Relaxed structures from a DFT study of a free-standing 0.51 nm thick (100) film of NiSi (Pnma); 8 atomic layers, both faces Si-terminated and cut 0.87 Å above the next Ni layer

They can include metastable forms, forms that only their symmetry keeps from distorting, and reference structures, such as a clean host or a free molecule. Many lattices were held, and may come from another functional.

A film (4 Ni and 4 Si atoms), relaxed in PBEsol:
8
Lattice="3.3378 0 0 0 5.5713 0 0 0 19.4" pbc="T T F"
Si 2.503 3.256 7.63
Ni 2.503 1.058 8.408
Ni 0.834 4.561 8.464
Si 0.834 2.268 9.305
Si 2.503 5.053 10.095
Ni 2.503 1.775 10.936
Ni 0.834 3.844 10.992
Si 0.834 0.47 11.77

A film (4 Ni and 4 Si atoms), relaxed in r2SCAN:
8
Lattice="3.3378 0 0 0 5.5713 0 0 0 19.4" pbc="T T F"
Si 2.503 3.25 7.623
Ni 2.503 1.068 8.419
Ni 0.834 4.541 8.461
Si 0.834 2.284 9.283
Si 2.503 5.07 10.117
Ni 2.503 1.755 10.939
Ni 0.834 3.854 10.981
Si 0.834 0.464 11.777
